Relaxed crystal structures

K2MgHfTe4 (P2/m), relaxed in r2SCAN+rVV10:
{"group": "P2/m", "cell": {"a": 7.466, "b": 4.255, "c": 8.416, "beta": 107.1}, "sites": [["Hf", "1a", 0, 0, 0], ["Mg", "1e", 0.5, 0.5, 0], ["K", "1f", 0, 0.5, 0.5], ["K", "1g", 0.5, 0, 0.5], ["Te", "2m", 0.7396, 0, 0.1964], ["Te", "2n", 0.2253, 0.5, 0.2017]]}

KLiSc2Te4 (R-3m), relaxed in r2SCAN+rVV10:
{"group": "R-3m", "cell": {"a": 4.21, "c": 45.025}, "sites": [["K", "3a", 0, 0, 0], ["Li", "3b", 0, 0, 0.5], ["Sc", "6c", 0, 0, 0.2427], ["Te", "6c", 0, 0, 0.1275], ["Te", "6c", 0, 0, 0.3874]]}

NaLiSc2Te4 (P3m1), relaxed in r2SCAN+rVV10:
{"group": "P3m1", "cell": {"a": 4.192, "c": 14.92}, "sites": [["Na", "1a", 0, 0, 0], ["Li", "1b", "1/3", "2/3", 0.4688], ["Sc", "1a", 0, 0, 0.2573], ["Sc", "1a", 0, 0, 0.753], ["Te", "1b", "1/3", "2/3", 0.1477], ["Te", "1c", "2/3", "1/3", 0.3719], ["Te", "1b", "1/3", "2/3", 0.646], ["Te", "1c", "2/3", "1/3", 0.8677]]}

Na2YScTe4 (P-3m1), relaxed in r2SCAN+rVV10:
{"group": "P-3m1", "cell": {"a": 4.277, "c": 15.124}, "sites": [["Sc", "1a", 0, 0, 0], ["Y", "1b", 0, 0, 0.5], ["Na", "2c", 0, 0, 0.245], ["Te", "2d", "1/3", "2/3", 0.1083], ["Te", "2d", "1/3", "2/3", 0.6201]]}

NaLiSc2Te4 (R3m), relaxed in r2SCAN+rVV10:
{"group": "R3m", "cell": {"a": 4.167, "c": 43.178}, "sites": [["Sc", "3a", 0, 0, 0], ["Sc", "3a", 0, 0, 0.5069], ["Na", "3a", 0, 0, 0.0873], ["Li", "3a", 0, 0, 0.9197], ["Te", "3a", 0, 0, 0.3721], ["Te", "3a", 0, 0, 0.8016], ["Te", "3a", 0, 0, 0.2125], ["Te", "3a", 0, 0, 0.6275]]}

NaLiSc2Te4 (P3m1), relaxed in r2SCAN+rVV10:
{"group": "P3m1", "cell": {"a": 4.169, "c": 14.384}, "sites": [["Sc", "1a", 0, 0, 0], ["Te", "1b", "1/3", "2/3", 0.1165], ["Na", "1a", 0, 0, 0.2628], ["Te", "1c", "2/3", "1/3", 0.4051], ["Sc", "1b", "1/3", "2/3", 0.5208], ["Te", "1a", 0, 0, 0.6382], ["Li", "1b", "1/3", "2/3", 0.7629], ["Te", "1c", "2/3", "1/3", 0.8834]]}

NaLiSc2Te4 (Cccm), relaxed in r2SCAN+rVV10:
{"group": "Cccm", "cell": {"a": 12.093, "b": 8.507, "c": 8.371}, "sites": [["Sc", "4a", 0, 0, 0.25], ["Na", "4b", 0, 0.5, 0.25], ["Sc", "4e", 0.25, 0.25, 0], ["Li", "4f", 0.25, 0.75, 0], ["Te", "8g", 0.2419, 0, 0.25], ["Te", "8l", 0.0094, 0.2375, 0]]}

K2CaZrTe4 (P2/m), relaxed in r2SCAN+rVV10:
{"group": "P2/m", "cell": {"a": 7.704, "b": 4.368, "c": 8.426, "beta": 106.9}, "sites": [["Zr", "1a", 0, 0, 0], ["Ca", "1e", 0.5, 0.5, 0], ["K", "1f", 0, 0.5, 0.5], ["K", "1g", 0.5, 0, 0.5], ["Te", "2m", 0.7578, 0, 0.2092], ["Te", "2n", 0.2179, 0.5, 0.2039]]}

Na2CaHfTe4 (P2/m), relaxed in r2SCAN:
{"group": "P2/m", "cell": {"a": 7.614, "b": 4.309, "c": 7.836, "beta": 107.9}, "sites": [["Hf", "1a", 0, 0, 0], ["Ca", "1e", 0.5, 0.5, 0], ["Na", "1f", 0, 0.5, 0.5], ["Na", "1g", 0.5, 0, 0.5], ["Te", "2m", 0.7659, 0, 0.2298], ["Te", "2n", 0.2224, 0.5, 0.2225]]}

Cs2CaZrTe4 (P2/m), relaxed in r2SCAN:
{"group": "P2/m", "cell": {"a": 7.858, "b": 4.447, "c": 9.197, "beta": 105.82}, "sites": [["Zr", "1a", 0, 0, 0], ["Ca", "1e", 0.5, 0.5, 0], ["Cs", "1f", 0, 0.5, 0.5], ["Cs", "1g", 0.5, 0, 0.5], ["Te", "2m", 0.7531, 0, 0.1872], ["Te", "2n", 0.2094, 0.5, 0.1835]]}

Na2MgHfTe4 (P2/m), relaxed in r2SCAN:
{"group": "P2/m", "cell": {"a": 7.371, "b": 4.215, "c": 7.83, "beta": 108.08}, "sites": [["Hf", "1a", 0, 0, 0], ["Mg", "1e", 0.5, 0.5, 0], ["Na", "1f", 0, 0.5, 0.5], ["Na", "1g", 0.5, 0, 0.5], ["Te", "2m", 0.7452, 0, 0.2172], ["Te", "2n", 0.2326, 0.5, 0.2219]]}
